Relaxed surfaces of Li2In2GeSe6 (Cc)

Miller indices refer to the conventional cell with roughly a = 12.7 Å, b = 7.5 Å, c = 12.7 Å, beta = 110.8°. A slab's termination, or an adsorbate's site, needn't be the most stable one. Unless it was free, the lattice is the bulk crystal's, which may come from another functional.

A (110) slab (4 Ge, 8 In, 8 Li and 24 Se atoms), relaxed in r2SCAN+rVV10 with the first 17 atoms held:
44
Lattice="7.389 0 0 -3.635 12.1239 0 0 0 26.8799" pbc="T T F"
In -3.253 11.17 11.223
Se -0.646 11.326 11.238
Se 1.104 7.524 11.536
Se 5.059 7.551 11.577
Se 6.786 1.409 11.823
Se 3.001 3.61 11.907
Li 5.235 5.027 12.325
Ge 3.062 7.967 12.702
Se 3.035 10.194 13.383
Li 1.026 2.784 13.497
Li 0.48 10.854 13.601
Se -0.61 4.672 14.461
Se 3.19 6.588 14.586
Se 1.418 0.494 14.764
Se 5.066 0.906 14.752
Se -0.484 9.044 15.323
In 0.703 6.719 15.391
Se -0.908 8.825 7.789
Li -2.202 10.983 7.981
Li 4.942 4.367 8.149
Se 3.068 6.001 8.122
Se 1.369 1.664 8.364
Se 5.007 1.781 8.372
In 4.452 8.029 9.011
Se 2.984 10.253 9.136
Ge -0.481 2.29 9.661
Li 0.555 9.454 9.703
Se -0.64 4.632 9.98
In 3.202 1.605 10.256
In 1.88 5.361 10.288
Li 4.191 8.945 15.566
Ge 3.183 1.249 16.095
Se 2.988 3.59 16.191
In 6.915 0.385 16.572
In 5.532 3.994 16.64
In 0.531 10.133 17.504
Se 3.102 10.157 17.603
Se 1.325 6.335 17.967
Li 1.411 3.747 18.107
Se 3.127 0.286 18.202
Se -0.649 2.377 18.221
Se 4.786 6.038 18.199
Ge -0.706 7.119 18.688
Se -0.691 9.119 19.683

A (010) slab (6 Ge, 12 In, 12 Li and 36 Se atoms), relaxed in r2SCAN+rVV10 with the first 38 atoms held:
66
Lattice="12.6918 0 0 -4.371 11.992 0 0 0 29.0267" pbc="T T F"
Li 0.004 0.023 11.54
In 0.28 5.743 11.484
Li 9.309 3.493 12.316
Se 2.15 7.255 12.503
Ge 6.331 8.72 12.529
Se 4.29 3.665 12.557
Se -2.064 5.804 12.616
Se 6.524 6.401 12.645
Se 2.364 0.405 12.658
Se 8.45 9.661 12.746
Se 2.097 11.8 12.687
Se 10.682 1.259 12.8
Ge 2.171 2.724 12.774
Li 0.777 9.489 12.987
Li 4.165 6.019 13.762
In 4.44 11.739 13.819
In 5.548 1.877 13.989
Se 7.514 3.586 14.344
Se 5.052 9.264 14.409
Se -1.294 9.264 14.618
Se 1.168 3.586 14.683
In 11.893 1.877 15.038
In -1.906 11.739 15.208
Li -2.181 6.019 15.264
Li 7.123 9.489 16.04
Se 4.336 1.259 16.227
Ge 8.517 2.724 16.253
Se 2.104 9.661 16.281
Se -4.249 11.8 16.34
Se 8.71 0.405 16.369
Se 4.282 5.804 16.411
Se 0.178 6.401 16.382
Se 10.635 3.665 16.47
Se 8.496 7.255 16.524
Ge -0.015 8.72 16.498
Li 2.963 3.493 16.711
Li 6.35 0.023 17.486
In 6.626 5.743 17.542
Se -1.426 9.318 7.051
Li -2.118 7.065 7.608
Ge -0.09 8.819 8.794
Se 2.063 9.779 8.754
Se 4.217 5.939 8.85
Se 0.136 6.404 8.945
Se 8.744 6.567 9.306
In 6.328 6.75 10.002
Li 3.367 3.999 10.122
In 3.051 7.912 10.134
Se 5.438 9.317 10.425
Se 0.984 3.286 10.825
Se -0.931 9.528 10.925
In 9.797 7.907 11.268
In 3.451 7.907 17.759
Se 5.414 9.528 18.102
Se 7.33 3.286 18.202
Se -0.908 9.317 18.601
Li 9.713 3.999 18.905
In 9.396 7.912 18.893
In -0.017 6.75 19.025
Se 2.398 6.567 19.721
Se 6.482 6.404 20.082
Se -2.128 5.939 20.176
Ge 6.256 8.819 20.232
Se 8.409 9.779 20.273
Li 4.228 7.065 21.419
Se 4.92 9.318 21.976

A (110) slab (8 Ge, 16 In, 16 Li and 48 Se atoms), relaxed in r2SCAN+rVV10 with the first 34 atoms held:
88
Lattice="12.6571 0 0 4.2441 14.1554 0 0 0 26.994" pbc="T T F"
In 13.756 6.986 11.337
In 15.878 14.063 11.337
Se 13.156 4.444 11.352
Se 15.278 11.521 11.352
Se 9.012 3.86 11.65
Se 11.134 10.937 11.65
Se 7.902 0.063 11.691
Se 10.024 7.141 11.691
Se 1.523 0.173 11.937
Se 3.645 7.25 11.937
Se 4.718 3.167 12.021
Se 6.84 10.244 12.021
Li 5.434 0.62 12.439
Li 7.556 7.698 12.439
Ge 8.874 1.856 12.816
Ge 10.996 8.934 12.816
Se 11.015 1.243 13.497
Se 13.137 8.321 13.497
Li 4.494 5.295 13.611
Li 6.616 12.373 13.611
Li 12.381 3.501 13.715
Li 14.503 10.579 13.715
Se 6.772 6.321 14.576
Se 8.894 13.398 14.576
Se 7.517 2.13 14.7
Se 9.639 9.208 14.7
Se 1.535 1.965 14.866
Se 2.188 5.577 14.878
Se 3.657 9.043 14.866
Se 4.31 12.655 14.878
Se 10.924 4.944 15.437
Se 13.046 12.022 15.437
In 8.356 4.475 15.505
In 10.478 11.553 15.505
Se 14.21 11.655 7.289
Se 10.816 5.411 7.9
Li 15.925 13.302 7.871
Se 12.131 12.589 7.965
Li 13.265 6.033 8.067
Se 6.954 2.527 8.236
Li 6.995 8.204 8.247
Se 9.114 9.504 8.242
Li 4.884 1.143 8.28
Se 2.382 1.779 8.5
Se 3.35 5.294 8.477
Se 4.488 8.867 8.477
Se 5.607 12.337 8.481
In 10.659 7.588 9.127
In 8.471 0.627 9.16
Se 11.029 1.211 9.197
Se 13.216 8.321 9.237
Li 13.393 10.896 9.557
Li 11.016 3.831 9.801
Ge 4.456 6.906 9.774
Ge 6.644 13.971 9.797
Se 6.752 6.416 10.106
Se 8.928 13.467 10.123
In 2.745 3.575 10.371
In 6.701 3.808 10.425
In 4.858 10.638 10.363
In 8.852 10.818 10.416
Li 9.419 0.502 15.732
Li 11.573 7.626 15.741
Ge 2.378 3.681 16.226
Ge 4.56 10.726 16.207
Se 4.669 3.202 16.405
Se 6.855 10.226 16.35
In 0.531 0.317 16.691
In 2.721 7.408 16.695
In 4.398 0.627 16.769
In 6.696 7.644 16.839
In 11.691 3.626 17.552
In 13.823 10.729 17.612
Se 10.978 1.181 17.743
Se 13.161 8.245 17.722
Se 7.855 3.983 18.062
Se 9.044 7.594 18.121
Se 9.928 11.029 18.081
Li 7.436 11.72 18.237
Se 6.612 0.723 18.266
Se 1.424 4.08 18.341
Li 5.427 4.688 18.266
Se 4.688 7.041 18.348
Se 3.639 11.111 18.304
Se 6.73 14.098 18.344
Ge 9.697 5.408 18.459
Ge 11.271 12.742 18.799
Se 13.175 12.149 19.812

A (201) slab (6 Ge, 12 In, 12 Li and 36 Se atoms), relaxed in r2SCAN+rVV10 with the first 28 atoms held:
66
Lattice="7.448 0 0 -3.724 16.0401 0 0 0 28.9637" pbc="T T F"
Li 2.198 5.711 11.65
Se 5.551 0.185 11.914
Li -2.973 16.035 12.07
Se 5.492 6.877 12.305
Se -1.713 13.705 12.463
In 4.419 2.381 12.734
Se 3.619 9.759 13.038
Ge 1.74 11.15 13.012
Se 1.869 2.041 13.306
Se -0.169 9.897 13.438
In 0.524 14.598 13.489
Li -2.198 11.596 14.022
Se 1.897 6.071 14.287
Li -0.751 5.881 14.442
Se 1.956 12.763 14.677
Se 5.437 3.551 14.835
In 3.029 8.267 15.106
Ge 1.984 0.995 15.385
Se -3.619 15.645 15.411
Se 5.579 7.927 15.678
Se 0.169 15.783 15.81
In 3.2 4.444 15.861
Li 5.922 1.442 16.394
Se -1.897 11.956 16.659
Li 0.751 11.767 16.814
Se 1.768 2.609 17.049
Se 2.011 9.437 17.208
In -3.029 14.153 17.478
Se 1.734 4.268 7.118
Se 5.499 1.774 7.61
Li 4.168 3.821 7.978
Se -0.232 13.949 8.325
Se 3.273 14.084 8.31
Se 5.557 6.307 8.422
In 0.207 2.571 8.461
In 0.706 5.946 8.689
Ge -2.237 15.006 8.688
Li 1.494 15.861 9.188
Se -1.727 10.262 9.505
Se 1.901 0.976 9.725
Se 1.752 7.776 10.166
Li 3.318 9.946 10.323
In -0.661 12.417 10.433
Ge 5.567 5.337 10.565
Se 3.728 3.898 10.692
Se 0.139 4.127 10.782
Se 1.912 12.124 10.879
In -0.498 8.717 11.139
Se 0.031 5.706 17.79
Ge 5.471 6.995 17.839
Se 1.926 13.794 18.084
Se 3.67 5.528 18.207
In 4.225 10.463 18.345
Li 1.84 7.342 18.632
Se 5.443 1.706 18.808
In -0.325 3.575 19.148
Se -1.812 15.397 19.348
Li 2.866 1.767 19.354
Se -1.87 8.554 19.517
Ge 1.987 12.948 20.317
In 7.177 0.381 20.401
Se 0.229 11.548 20.564
Se 3.983 11.703 20.602
Li -1.487 13.248 20.676
Se 1.015 2.644 21.072
Se 2.101 14.802 21.832

A (11-1) slab (8 Ge, 16 In, 16 Li and 48 Se atoms), relaxed in r2SCAN+rVV10 with the first 34 atoms held:
88
Lattice="12.6571 0 0 -0.1386 14.7773 0 0 0 26.4615" pbc="T T F"
Li 9.305 5.877 11.095
Li 9.236 13.266 11.095
Se 7.918 0.709 11.441
Se 7.848 8.097 11.441
Se 1.642 4.254 11.683
Se 1.572 11.643 11.683
Se 11.838 0.556 12.272
Se 11.769 7.945 12.272
Se 5.936 4.294 12.468
Se 5.867 11.682 12.468
Li 1.418 6.715 12.685
Li 1.348 14.103 12.685
In 12.33 3.048 12.904
In 12.26 10.437 12.904
Se 3.766 0.681 13.065
In 3.598 3.287 13.129
Se 10.08 4.34 13.122
Se 3.696 8.07 13.065
In 3.529 10.676 13.129
Se 10.011 11.729 13.122
Li 7.978 2.684 13.231
Li 7.909 10.073 13.231
Se 0.65 2.336 15.245
Se 0.569 6.291 15.223
Se 0.581 9.725 15.245
Se 0.5 13.68 15.223
Se 10.13 0.791 15.334
In 10.679 5.64 15.307
Se 6.948 6.024 15.257
Li 4.479 6.952 15.347
Se 10.061 8.18 15.334
In 10.61 13.029 15.307
Se 6.879 13.412 15.257
Li 4.41 14.341 15.347
Se 10.282 0.013 8.664
Se 10.394 7.187 8.763
Li 7.487 14.162 8.952
Se 4.699 2.399 9.216
Se 7.983 4.438 9.2
Se 4.579 9.813 9.233
Se 4.903 13.569 9.166
Se 1.561 0.277 9.299
Se 4.581 6.063 9.312
Se 7.983 11.655 9.264
Se 1.614 7.647 9.404
Li 2.187 2.679 9.645
In 9.203 9.348 9.629
In 9.194 2.224 9.667
Li 2.079 10.069 9.663
Se 11.494 10.597 9.739
Se 11.57 3.276 9.777
Ge 12.159 0.955 9.904
Ge 12.173 8.282 9.904
Ge 5.805 4.27 10.102
Ge 5.774 11.595 10.112
In 5.281 7.93 10.939
In 5.326 0.611 11
Se 6.65 2.271 15.431
Se 6.596 9.632 15.397
Se 3.815 4.405 15.503
Se 3.744 11.802 15.516
Ge 1.545 4.301 16.072
Ge 1.475 11.672 16.082
Ge 8.01 0.553 16.216
Ge 7.958 7.914 16.259
In 7.641 4.12 16.994
In 7.519 11.443 16.973
Li 11.463 2.188 17.121
Li 11.416 9.432 17.163
Se 3.718 0.646 17.55
Se 10.129 4.384 17.495
Se 3.645 7.983 17.539
Se 10.035 11.751 17.501
Li 3.937 3.293 17.903
Li 3.856 10.576 17.898
In 1.219 6.947 18.044
In 1.182 14.321 17.966
In 5.671 6.676 18.326
In 5.57 14.008 18.277
Se 1.484 4.346 18.414
Se 1.408 11.751 18.428
Se 7.922 0.577 18.597
Se 7.874 7.981 18.605
Li 10.115 14.009 18.776
Se 6.001 4.271 19.028
Se 5.923 11.634 19.034
Se 12.171 0.788 19.083
Se 12.307 8.383 19.183
